Relaxed point defects in ZnSe (F-43m)

Each is one defect in a periodic cell, named by the atoms that it adds and removes. Nearby atoms may have rearranged, and its site needn't be the most stable one. Unless it was free, the lattice is the bulk crystal's, which may come from another functional.

One interstitial H atom (HSe27Zn27, charge +1), loosely relaxed in r2SCAN:
55
Lattice="-8.4991 0 8.4991 0 8.4991 8.4991 -8.4991 8.4991 0" pbc="T T T"
Zn -2.859 2.842 0.031
Zn -2.854 0.036 2.838
Zn -5.662 2.833 2.835
Zn -2.835 5.661 2.839
Zn -0.068 2.952 2.943
Zn -5.589 8.387 2.913
Se -4.249 4.238 4.249
Se -7.095 7.06 4.261
Se -9.911 9.909 4.253
Zn -5.66 0.036 5.641
Zn -8.469 2.842 5.636
Zn -0.012 5.653 5.649
Zn -2.869 8.492 5.629
Zn -2.836 2.834 5.663
Zn -11.326 5.68 5.672
Zn -5.66 5.659 5.665
Zn -8.498 8.506 5.677
Zn -5.666 11.335 5.697
Se -7.09 4.249 7.083
Se -9.913 7.083 7.086
Se -4.25 7.076 7.079
Se -12.746 9.907 7.086
Se -7.083 9.908 7.085
Se -9.917 12.742 7.081
Zn -0.384 8.106 8.113
Zn -5.563 2.946 8.43
Zn -8.498 5.686 8.5
Zn -2.852 5.65 8.487
Zn -11.322 8.506 8.5
Zn -5.674 8.497 8.493
Zn -8.507 11.326 8.491
Zn -5.662 14.129 8.525
H -16.325 9.449 9.199
Se -9.914 4.25 9.909
Se -12.739 7.061 9.904
Se -7.083 7.082 9.915
Se -9.914 9.908 9.915
Se -4.26 9.906 9.912
Se -7.084 12.722 9.914
Se -12.723 12.771 9.947
Se -9.939 15.543 9.949
Se -15.374 10.122 10.128
Zn -5.661 5.711 11.336
Zn -8.506 8.497 11.323
Zn -11.303 11.335 11.331
Zn -8.473 14.129 11.336
Se -9.919 7.077 12.747
Se -12.754 9.934 12.743
Se -7.086 9.906 12.736
Se -9.913 12.746 12.759
Se -15.547 12.775 12.779
Se -12.735 15.592 12.759
Se -9.95 9.939 15.545
Se -12.735 12.747 15.586
Se -15.546 15.545 15.558

One interstitial H atom (HSe27Zn27, charge -1), loosely relaxed in r2SCAN:
55
Lattice="-8.4991 0 8.4991 0 8.4991 8.4991 -8.4991 8.4991 0" pbc="T T T"
Zn -5.683 5.706 0.031
Zn -2.799 0.091 2.819
Zn -5.664 2.847 2.837
Zn -8.473 5.705 2.821
Se -4.242 4.249 4.259
Se -7.078 7.101 4.26
Se -9.883 9.927 4.274
Zn -5.681 0.091 5.701
Zn -8.491 2.872 5.671
Zn -5.666 5.679 5.67
Zn -0.031 5.696 5.686
Zn -8.568 8.433 5.742
Zn -11.325 11.336 5.675
Zn -5.707 11.319 5.699
Se -10 6.948 7.001
Se -7.085 4.273 7.091
Se -4.246 7.102 7.081
Se -7.097 9.84 7.119
Se -12.726 9.927 7.118
Se -9.9 12.744 7.098
Zn -11.259 8.434 8.434
Zn -8.497 0.041 8.503
Zn -11.327 2.868 8.511
Zn -5.663 2.865 8.483
Zn -2.812 5.697 8.468
Zn -8.495 5.786 8.505
Zn -8.493 11.3 8.507
Zn -5.705 8.442 8.579
Se -12.673 12.717 9.826
Se -9.909 4.273 9.915
Se -12.741 7.101 9.923
Se -9.88 9.839 9.903
Se -15.575 9.945 9.923
Se -4.252 9.935 9.903
Se -7.087 12.751 9.915
Se -9.911 15.609 9.914
Se -6.973 6.948 10.028
Zn -8.518 2.862 11.336
Zn -11.33 5.679 11.334
Zn -8.42 8.443 11.298
Zn -14.162 8.521 11.339
Zn -11.301 11.317 11.292
Zn -13.849 13.9 11.648
Se -12.752 9.923 12.747
Se -9.838 12.717 12.676
H -12.797 12.923 12.702
Se -9.918 7.102 12.753
Se -7.098 9.937 12.75
Se -15.673 12.716 12.823
Se -12.738 15.802 12.759
Zn -11.778 13.777 13.728
Zn -11.341 8.53 14.158
Se -9.916 9.941 15.581
Se -15.586 15.61 15.588
Se -12.826 12.714 15.668

One interstitial H atom (HSe64Zn64, atomic moments summing to 0.6 μB), relaxed in r2SCAN:
129
Lattice="-11.3321 0 11.3321 0 11.3321 11.3321 -11.3321 11.3321 0" pbc="T T T"
Zn -0.003 0.005 0.002
Zn -2.834 2.834 -0.001
Zn -5.661 5.657 0.009
Zn -8.508 8.501 0.013
Zn -2.83 0.005 2.83
Zn 0 2.834 2.833
Zn -5.669 8.493 2.832
Zn -8.5 11.329 2.832
Se -4.248 4.247 4.247
Se -7.085 7.076 4.248
Se -9.918 9.911 4.247
Se -12.747 12.748 4.25
Zn -5.629 0.052 5.626
Zn -8.5 2.835 5.666
Zn -2.826 2.84 5.666
Zn -5.666 5.665 5.665
Zn -0.009 5.659 5.661
Zn -14.153 8.501 5.657
Zn -8.501 8.496 5.664
Zn -2.833 8.493 5.667
Zn -11.333 11.329 5.665
Zn -5.666 11.325 5.665
Zn -8.498 14.161 5.667
Se -7.083 4.247 7.082
Se -9.917 7.076 7.08
Se -4.249 7.076 7.084
Se -12.748 9.91 7.081
Se -7.083 9.908 7.082
Se -9.915 12.739 7.08
Se -15.569 12.756 7.086
Se -12.746 15.575 7.088
Zn -8.539 0.052 8.536
Zn -5.667 2.835 8.498
Zn -14.156 5.657 8.503
Zn -8.5 5.664 8.499
Zn -11.333 8.493 8.496
Zn -5.665 8.496 8.5
Zn -0.012 8.501 8.506
Zn -14.19 11.296 8.505
Zn -8.5 11.325 8.499
Zn -2.833 11.329 8.499
Zn -11.342 14.14 8.501
Zn -5.668 14.161 8.497
Zn -14.164 16.996 8.502
Zn -8.51 16.982 8.508
Se -9.918 4.247 9.917
Se -12.749 7.077 9.914
Se -7.081 7.075 9.916
Se -15.625 9.863 9.873
Se -9.916 9.905 9.915
Se -4.247 9.911 9.918
Se -12.761 12.719 9.912
Se -7.081 12.739 9.914
Se -18.411 12.756 9.929
Se -15.578 15.574 9.919
Se -9.924 15.553 9.921
Se -12.748 18.408 9.923
Zn -8.499 2.84 11.339
Zn -11.334 5.668 11.332
Zn -14.186 8.501 11.311
Zn -8.498 8.493 11.332
Zn -16.993 11.296 11.307
Zn -11.338 11.316 11.335
Zn -5.666 11.329 11.332
Zn -14.167 14.144 11.331
Zn -8.503 14.141 11.339
Zn -16.995 16.996 11.333
Zn -11.334 16.983 11.333
Zn -14.163 19.83 11.335
Se -12.749 4.248 12.748
Se -15.583 7.077 12.748
Se -9.915 7.078 12.748
Se -18.417 9.91 12.749
Se -12.752 9.893 12.745
Se -7.082 9.91 12.747
Se -21.247 12.748 12.75
Se -15.585 12.719 12.736
Se -4.25 12.748 12.747
Se -12.749 15.56 12.748
Se -7.09 15.573 12.746
Se -15.574 18.408 12.749
Se -9.924 18.407 12.748
Se -12.748 21.251 12.749
Se -9.915 12.721 12.756
Se -18.409 15.575 12.751
Zn -14.165 5.668 14.164
Zn -8.504 5.659 14.156
Zn -11.32 8.501 14.177
Zn -5.659 8.501 14.153
Zn -14.162 11.316 14.159
Zn -8.507 11.299 14.183
Zn -16.996 14.14 14.155
Zn -11.332 14.145 14.165
Zn -5.667 14.171 14.157
Zn -14.164 16.983 14.163
Zn -8.503 16.995 14.163
Zn -11.335 19.83 14.162
Se -12.749 7.078 15.582
Se -15.582 9.905 15.581
Se -9.882 9.869 15.615
Se -18.417 12.739 15.582
Se -12.741 12.72 15.583
Se -7.088 12.756 15.566
Se -21.247 15.578 15.582
Se -15.576 15.553 15.574
Se -9.92 15.574 15.578
Se -18.399 18.397 15.555
Se -12.749 18.407 15.573
Se -15.578 21.246 15.577
Zn -11.313 11.299 16.99
Zn -14.158 14.141 16.994
Zn -16.989 16.981 16.987
Zn -11.334 16.995 16.994
Zn -19.759 19.777 17.07
Se -12.75 9.91 18.416
Se -15.583 12.739 18.416
Se -9.932 12.756 18.409
Se -18.415 15.574 18.414
Se -12.752 15.573 18.407
Se -21.275 18.397 18.43
Se -15.55 18.393 18.396
H -18.398 18.906 18.431
Se -18.417 21.368 18.412
Zn -17.083 19.763 19.747
Zn -11.341 14.171 19.83
Se -12.75 12.748 21.247
Se -15.583 15.578 21.247
Se -18.434 18.393 21.28
Se -21.252 21.245 21.251

One interstitial Li atom (LiSe64Zn64, charge +1), relaxed in r2SCAN:
129
Lattice="-11.3321 0 11.3321 0 11.3321 11.3321 -11.3321 11.3321 0" pbc="T T T"
Zn -0.05 0.052 0.049
Zn -2.834 2.835 0.009
Zn -5.621 5.623 0.046
Zn -8.499 8.5 0.093
Zn -2.833 0.009 2.833
Zn -5.657 2.835 2.832
Zn -0.009 2.835 2.834
Zn -8.493 5.664 2.846
Zn -2.833 5.658 2.833
Zn -11.335 8.505 2.846
Zn -5.662 8.496 2.846
Zn -8.503 11.337 2.846
Se -4.25 4.248 4.251
Se -7.081 7.081 4.251
Se -9.916 9.915 4.251
Se -12.748 12.747 4.25
Zn -5.617 0.052 5.616
Zn -0.048 5.622 5.619
Zn -8.494 2.848 5.662
Zn -2.833 2.835 5.657
Zn -11.329 5.672 5.669
Zn -5.666 5.668 5.667
Zn -14.153 8.505 5.663
Zn -8.499 8.501 5.669
Zn -2.846 8.496 5.662
Zn -11.332 11.333 5.666
Zn -5.669 11.332 5.669
Zn -8.505 14.154 5.663
Se -7.082 4.249 7.082
Se -9.915 7.083 7.083
Se -4.25 7.082 7.082
Se -12.747 9.915 7.083
Se -7.083 9.915 7.083
Se -9.916 12.746 7.082
Se -15.577 12.751 7.087
Se -12.752 15.577 7.087
Zn -8.498 0.096 8.499
Zn -11.336 2.847 8.503
Zn -5.662 2.848 8.494
Zn -14.152 5.664 8.505
Zn -8.499 5.672 8.499
Zn -2.846 5.665 8.493
Zn -16.906 8.499 8.5
Zn -11.329 8.501 8.499
Zn -5.67 8.502 8.498
Zn -0.094 8.5 8.501
Zn -14.152 11.336 8.495
Zn -8.499 11.331 8.499
Zn -2.846 11.338 8.503
Zn -11.336 14.153 8.494
Zn -5.663 14.154 8.504
Zn -8.5 16.908 8.5
Se -9.916 4.249 9.916
Se -12.747 7.081 9.917
Se -7.083 7.083 9.915
Se -15.568 9.924 9.927
Se -9.915 9.915 9.915
Se -4.25 9.916 9.916
Se -12.748 12.747 9.915
Se -7.082 12.746 9.917
Se -18.403 12.76 9.927
Se -15.582 15.582 9.915
Se -9.926 15.567 9.927
Se -12.761 18.403 9.927
Zn -8.504 2.847 11.336
Zn -11.332 5.668 11.331
Zn -5.669 5.672 11.329
Zn -14.152 8.495 11.336
Zn -8.5 8.501 11.328
Zn -2.846 8.506 11.336
Zn -16.989 11.34 11.34
Zn -11.329 11.331 11.329
Zn -5.666 11.333 11.332
Zn -14.165 14.168 11.329
Zn -8.494 14.153 11.335
Zn -11.34 16.991 11.34
Se -12.748 4.249 12.748
Se -9.917 7.081 12.747
Se -12.748 9.915 12.748
Se -7.082 9.915 12.748
Se -9.915 12.748 12.748
Se -4.25 12.747 12.749
Se -18.415 15.582 12.748
Se -15.582 18.415 12.748
Se -15.577 7.085 12.753
Se -18.403 9.924 12.762
Se -21.243 12.752 12.754
Se -15.579 12.751 12.751
Se -12.751 15.579 12.752
Se -7.086 15.577 12.752
Se -9.925 18.403 12.762
Se -12.751 21.243 12.753
Zn -8.505 5.664 14.152
Zn -11.337 8.496 14.151
Zn -5.664 8.506 14.153
Zn -14.165 11.332 14.165
Zn -8.495 11.337 14.152
Zn -17.001 14.168 14.165
Zn -11.33 14.168 14.165
Zn -14.165 17.004 14.165
Se -12.753 7.086 15.577
Se -15.582 9.915 15.582
Se -9.927 9.924 15.569
Se -18.415 12.748 15.582
Se -12.751 12.751 15.58
Se -7.087 12.751 15.577
Se -21.244 15.577 15.579
Se -15.579 15.579 15.579
Se -9.915 15.582 15.582
Se -18.405 18.403 15.57
Se -12.748 18.415 15.583
Se -15.578 21.242 15.579
Zn -8.5 8.499 16.905
Zn -11.34 11.341 16.989
Zn -14.165 14.168 17
Zn -16.991 16.991 16.991
Se -12.761 9.925 18.404
Se -15.582 12.748 18.415
Se -9.926 12.76 18.404
Se -18.405 15.568 18.405
Se -12.748 15.582 18.415
Se -21.258 18.401 18.405
Se -15.569 18.402 18.406
Se -18.402 21.256 18.403
Li -19.835 19.848 19.828
Se -12.753 12.752 21.243
Se -15.579 15.577 21.244
Se -18.405 18.402 21.258
Se -21.259 21.257 21.26

One interstitial Mg atom (MgSe27Zn27, charge +2), loosely relaxed in r2SCAN:
55
Lattice="-8.4991 0 8.4991 0 8.4991 8.4991 -8.4991 8.4991 0" pbc="T T T"
Zn -0.091 0.091 0.092
Zn -2.755 2.754 0.083
Zn -5.671 5.675 0.171
Zn -2.744 0.093 2.744
Zn -0.085 2.751 2.753
Zn -5.664 2.853 2.852
Zn -8.485 5.673 2.854
Zn -2.851 5.663 2.854
Zn -5.673 8.484 2.855
Se -4.251 4.245 4.255
Se -7.078 7.071 4.258
Se -9.915 9.909 4.276
Zn -5.665 0.171 5.665
Zn -8.486 2.852 5.673
Zn -2.849 2.854 5.665
Zn -11.17 5.671 5.666
Zn -5.667 5.664 5.669
Zn -0.17 5.677 5.673
Zn -8.482 8.483 5.663
Zn -2.853 8.485 5.673
Zn -5.669 11.173 5.665
Se -7.082 4.245 7.084
Se -9.898 7.097 7.108
Se -4.254 7.073 7.081
Se -12.727 9.929 7.108
Se -7.1 9.892 7.103
Se -9.932 12.726 7.106
Zn -5.673 2.852 8.486
Zn -8.484 5.662 8.484
Zn -2.853 5.674 8.486
Zn -11.324 8.513 8.511
Zn -5.662 8.484 8.482
Zn -8.506 11.329 8.508
Se -9.917 4.265 9.92
Se -12.726 7.099 9.94
Se -7.106 7.099 9.899
Se -15.56 9.908 9.921
Se -9.916 9.915 9.917
Se -4.273 9.91 9.918
Se -12.731 12.724 9.902
Se -7.102 12.725 9.937
Se -9.915 15.554 9.92
Zn -5.668 5.67 11.17
Zn -8.51 8.515 11.322
Zn -11.327 11.328 11.326
Se -9.936 7.102 12.728
Se -12.731 9.892 12.734
Se -7.106 9.93 12.729
Se -15.604 12.724 12.734
Se -9.9 12.723 12.733
Se -12.734 15.59 12.737
Mg -14.168 14.162 14.17
Se -9.918 9.909 15.563
Se -12.731 12.721 15.607
Se -15.597 15.592 15.602

One interstitial Mg atom (MgSe27Zn27, atomic moments summing to 1.1 μB), relaxed in r2SCAN:
55
Lattice="-8.4991 0 8.4991 0 8.4991 8.4991 -8.4991 8.4991 0" pbc="T T T"
Zn -2.813 0.035 2.814
Zn -0.032 2.833 2.843
Zn -2.849 5.676 2.827
Se -4.26 4.251 4.242
Se -7.085 7.085 4.231
Se -9.924 9.913 4.256
Zn -8.499 8.503 5.622
Zn -5.687 0.032 5.686
Zn -2.85 2.837 5.654
Zn -5.674 5.677 5.652
Zn -0.053 5.668 5.698
Zn -11.191 5.851 5.808
Zn -5.842 11.185 5.826
Se -7.087 4.247 7.07
Se -4.253 7.082 7.065
Se -12.746 9.91 7.078
Se -9.928 12.72 7.074
Se -9.816 7.147 7.184
Se -7.151 9.805 7.186
Zn -2.803 5.671 8.448
Zn -8.506 0.024 8.494
Zn -5.659 2.833 8.471
Zn -8.462 5.622 8.54
Zn -11.378 8.502 8.503
Zn -5.624 8.455 8.541
Zn -8.499 11.369 8.502
Zn -5.707 14.193 8.498
Se -12.67 12.709 9.839
Se -9.931 4.247 9.913
Se -12.77 7.084 9.915
Se -9.816 9.806 9.851
Se -15.598 9.947 9.902
Se -4.255 9.921 9.913
Se -7.086 12.751 9.913
Se -9.927 15.596 9.891
Se -7.049 7.035 9.951
Zn -11.177 11.186 11.159
Zn -5.675 5.676 11.326
Zn -14.197 8.524 11.301
Zn -5.675 11.343 11.326
Zn -8.501 14.194 11.292
Zn -8.46 8.454 11.377
Se -9.934 7.08 12.748
Se -7.088 9.92 12.745
Se -12.759 9.955 12.742
Se -9.946 12.757 12.724
Se -15.662 12.705 12.829
Mg -12.699 12.706 12.802
Se -12.7 15.668 12.795
Zn -11.332 8.511 14.166
Zn -8.511 11.336 14.158
Se -9.926 9.926 15.572
Se -12.774 12.756 15.553
Se -15.608 15.595 15.572
Zn -11.34 11.336 16.987

One interstitial Ag atom (AgSe27Zn27, charge -1), loosely relaxed in r2SCAN:
55
Lattice="-8.4991 0 8.4991 0 8.4991 8.4991 -8.4991 8.4991 0" pbc="T T T"
Zn -2.845 2.846 0.043
Zn -5.709 5.712 0.055
Zn -2.835 0.054 2.84
Zn -0.041 2.846 2.849
Zn -8.477 5.712 2.826
Zn -2.848 5.695 2.848
Zn -5.696 8.495 2.836
Zn -5.679 2.858 2.851
Se -4.265 4.271 4.266
Se -7.098 7.101 4.272
Se -9.931 9.929 4.279
Zn -5.687 0.049 5.688
Zn -8.49 2.845 5.681
Zn -2.851 2.859 5.679
Zn -11.316 5.714 5.71
Zn -5.682 5.695 5.682
Zn -0.052 5.711 5.708
Zn -8.534 8.5 5.661
Zn -2.836 8.498 5.695
Zn -5.786 11.281 5.786
Se -7.096 4.267 7.099
Se -9.921 7.082 7.11
Se -4.269 7.101 7.101
Se -12.752 9.927 7.096
Se -7.137 9.866 7.145
Se -9.931 12.755 7.098
Zn -8.514 0.048 8.515
Zn -5.68 2.842 8.488
Zn -8.508 5.664 8.517
Zn -2.822 5.712 8.477
Zn -11.372 8.499 8.497
Zn -5.658 8.498 8.538
Zn -8.509 11.378 8.511
Se -12.727 12.755 9.81
Se -9.928 4.272 9.932
Se -12.759 7.1 9.932
Se -7.099 7.082 9.932
Se -15.592 9.942 9.936
Se -9.879 9.865 9.884
Se -4.273 9.928 9.934
Se -7.096 12.756 9.935
Se -9.921 15.612 9.925
Zn -11.241 11.274 11.238
Zn -5.699 5.707 11.323
Zn -8.494 8.498 11.373
Se -9.811 12.758 12.731
Se -9.929 7.1 12.762
Se -12.766 9.816 12.765
Se -7.093 9.927 12.756
Ag -12.754 12.64 12.768
Se -15.712 12.758 12.796
Se -12.755 15.69 12.765
Se -9.934 9.942 15.594
Se -15.604 15.615 15.607
Se -12.793 12.761 15.721

One interstitial Ag atom (AgSe27Zn27, atomic moments summing to 0.7 μB), relaxed in r2SCAN:
55
Lattice="-8.4991 0 8.4991 0 8.4991 8.4991 -8.4991 8.4991 0" pbc="T T T"
Zn -2.816 2.814 0.023
Zn -5.684 5.685 0.031
Zn -8.498 8.497 0.003
Zn -2.813 0.024 2.818
Zn -5.663 2.837 2.837
Zn -0.022 2.813 2.818
Zn -8.47 5.685 2.818
Zn -2.833 5.669 2.835
Zn -5.678 8.478 2.822
Se -4.249 4.247 4.25
Se -7.079 7.076 4.257
Se -9.918 9.912 4.257
Zn -8.5 8.5 5.635
Zn -5.683 0.023 5.685
Zn -8.478 2.816 5.683
Zn -2.838 2.839 5.664
Zn -11.253 5.745 5.744
Zn -5.665 5.668 5.667
Zn -0.028 5.686 5.686
Zn -2.821 8.481 5.681
Zn -5.754 11.258 5.755
Se -7.082 4.247 7.086
Se -9.881 7.11 7.121
Se -4.254 7.077 7.084
Se -12.744 9.91 7.082
Se -7.119 9.874 7.122
Se -9.917 12.737 7.08
Zn -5.681 2.815 8.478
Zn -8.5 5.636 8.5
Zn -2.813 5.685 8.471
Zn -11.364 8.502 8.502
Zn -5.634 8.502 8.5
Zn -8.501 11.368 8.502
Se -12.746 12.747 9.833
Se -9.914 4.246 9.918
Se -12.743 7.077 9.92
Se -7.117 7.111 9.882
Se -15.581 9.905 9.915
Se -9.883 9.878 9.887
Se -4.251 9.909 9.921
Se -7.078 12.737 9.922
Se -9.912 15.575 9.916
Zn -11.251 11.268 11.249
Zn -5.745 5.746 11.258
Zn -8.5 8.502 11.365
Se -9.917 7.078 12.747
Se -7.08 9.91 12.748
Se -9.831 12.745 12.748
Se -12.748 9.837 12.75
Se -15.666 12.742 12.756
Ag -12.755 12.746 12.756
Se -12.746 15.65 12.751
Se -9.911 9.904 15.587
Se -15.582 15.576 15.587
Se -12.752 12.743 15.67

One interstitial Ag atom (AgSe64Zn64, charge +1), relaxed in r2SCAN:
129
Lattice="-11.3321 0 11.3321 0 11.3321 11.3321 -11.3321 11.3321 0" pbc="T T T"
Zn -0.007 0.004 0.008
Zn -2.825 2.822 0.009
Zn -5.639 5.639 0.026
Zn -8.521 8.521 0.024
Zn -2.825 0.005 2.826
Zn -5.657 2.834 2.835
Zn -0.007 2.822 2.826
Zn -8.496 5.668 2.841
Zn -2.834 5.657 2.834
Zn -11.33 8.505 2.835
Zn -5.668 8.496 2.841
Zn -8.506 11.329 2.835
Se -4.251 4.248 4.252
Se -7.082 7.08 4.252
Se -9.913 9.911 4.252
Se -12.748 12.744 4.252
Zn -5.639 0.027 5.64
Zn -0.027 5.639 5.64
Zn -14.14 8.522 5.645
Zn -8.522 14.14 5.644
Zn -8.497 2.841 5.669
Zn -2.834 2.834 5.658
Zn -11.325 5.669 5.669
Zn -5.667 5.667 5.668
Zn -8.498 8.498 5.668
Zn -2.841 8.496 5.669
Zn -11.33 11.33 5.659
Zn -5.669 11.325 5.669
Se -7.082 4.249 7.083
Se -9.913 7.08 7.083
Se -4.251 7.08 7.083
Se -12.742 9.913 7.083
Se -7.082 9.911 7.083
Se -9.915 12.739 7.082
Se -15.581 12.753 7.082
Se -12.755 15.579 7.081
Zn -8.525 0.027 8.526
Zn -11.331 2.834 8.508
Zn -5.669 2.841 8.497
Zn -14.139 5.64 8.526
Zn -8.498 5.668 8.498
Zn -2.841 5.669 8.497
Zn -11.324 8.496 8.497
Zn -5.667 8.498 8.498
Zn -0.025 8.522 8.523
Zn -8.496 11.325 8.497
Zn -2.835 11.33 8.507
Zn -14.141 11.357 8.477
Zn -11.355 14.142 8.477
Zn -5.643 14.14 8.523
Zn -16.889 8.608 8.605
Zn -8.606 16.891 8.605
Se -9.913 4.249 9.915
Se -12.742 7.078 9.917
Se -7.082 7.08 9.915
Se -9.912 9.91 9.913
Se -4.251 9.911 9.915
Se -12.749 12.748 9.923
Se -7.081 12.74 9.916
Se -18.416 12.753 9.917
Se -15.585 15.583 9.913
Se -12.755 18.414 9.916
Se -15.523 9.971 9.976
Se -9.972 15.522 9.973
Zn -8.507 2.834 11.332
Zn -11.331 5.657 11.332
Zn -5.669 5.669 11.326
Zn -8.497 8.497 11.325
Zn -2.835 8.506 11.332
Zn -11.326 11.327 11.325
Zn -5.659 11.33 11.331
Zn -14.172 14.173 11.327
Zn -14.141 8.477 11.357
Zn -17.021 11.357 11.358
Zn -8.477 14.142 11.355
Zn -11.356 17.021 11.356
Se -12.748 4.246 12.75
Se -9.916 7.079 12.743
Se -12.749 9.922 12.75
Se -7.082 9.913 12.743
Se -21.246 12.744 12.749
Se -9.922 12.748 12.749
Se -18.417 15.579 12.744
Se -12.749 15.576 12.75
Se -15.583 18.414 12.744
Se -12.748 21.242 12.75
Se -15.58 7.078 12.756
Se -18.415 9.912 12.756
Se -15.576 12.748 12.75
Se -4.25 12.744 12.75
Se -7.08 15.578 12.756
Se -9.914 18.413 12.755
Zn -8.526 5.641 14.14
Zn -11.357 8.477 14.141
Zn -5.644 8.523 14.142
Zn -8.478 11.358 14.141
Zn -17.022 14.144 14.144
Zn -14.144 17.021 14.144
Zn -14.173 11.328 14.173
Zn -11.327 14.174 14.172
Se -9.976 9.973 15.524
Se -15.527 15.524 15.528
Se -18.419 18.412 15.543
Se -12.755 7.078 15.582
Se -15.585 9.909 15.586
Se -18.416 12.739 15.583
Se -12.75 12.749 15.577
Se -7.081 12.753 15.582
Se -21.252 15.573 15.578
Se -9.912 15.583 15.586
Se -12.743 18.413 15.584
Se -15.577 21.247 15.579
Zn -8.607 8.611 16.892
Zn -16.894 16.898 16.893
Zn -11.358 11.358 17.021
Zn -14.144 14.144 17.022
Se -12.755 9.912 18.416
Se -15.582 12.739 18.418
Se -9.915 12.753 18.417
Se -18.414 15.541 18.416
Se -12.742 15.579 18.418
Se -21.289 18.411 18.411
Ag -18.422 18.424 18.419
Se -15.542 18.411 18.42
Se -18.414 21.288 18.415
Se -12.747 12.744 21.248
Se -15.576 15.572 21.253
Se -18.41 18.409 21.288
Se -21.25 21.247 21.252

One interstitial O atom (OSe27Zn27), loosely relaxed in r2SCAN:
55
Lattice="-8.4991 0 8.4991 0 8.4991 8.4991 -8.4991 8.4991 0" pbc="T T T"
Zn -2.758 0.211 2.782
Zn -8.497 11.335 2.843
Zn -5.683 2.852 2.86
Zn -8.474 5.628 2.858
Zn -2.838 5.665 2.858
Zn -5.679 8.488 2.866
Se -4.257 4.238 4.277
Se -7.083 7.051 4.281
Se -9.88 9.951 4.31
Zn -8.468 2.772 5.717
Zn -11.137 5.584 5.683
Zn -5.674 5.647 5.708
Zn -8.478 8.492 5.695
Zn -2.837 8.483 5.704
Zn -11.377 11.312 5.707
Zn -5.657 11.328 5.688
Zn -8.564 14.123 5.72
Se -12.786 9.792 7.034
Se -7.07 4.201 7.121
Se -9.867 7.061 7.126
Se -4.25 7.051 7.122
Se -7.069 9.911 7.115
Se -9.982 12.709 7.146
Zn -11.346 2.9 8.472
Zn -8.458 5.645 8.541
Zn -11.357 8.456 8.504
Zn -5.652 8.493 8.516
Zn -14.159 11.229 8.488
Zn -8.523 11.31 8.522
Zn -5.679 14.171 8.498
Zn -11.411 14.109 8.586
Zn -8.581 16.976 8.587
Se -9.915 4.248 9.935
Se -12.77 7.054 9.942
Se -7.072 7.092 9.944
Se -15.61 9.873 9.946
Se -9.952 9.879 9.914
Se -4.264 9.97 9.897
Se -12.846 12.659 9.94
Se -7.081 12.724 9.913
Se -9.955 15.527 9.986
Zn -8.53 8.495 11.343
Zn -11.368 11.311 11.333
Zn -5.807 5.665 11.429
Se -12.259 15.319 12.402
Se -7.107 9.908 12.735
Se -9.833 12.619 12.744
Se -9.924 7.062 12.78
Se -12.754 9.884 12.785
Se -15.639 12.697 12.812
O -13.918 15.455 13.185
Zn -5.9 8.469 14.26
Se -12.736 12.801 15.538
Se -9.938 9.901 15.628
Se -15.729 15.531 15.702
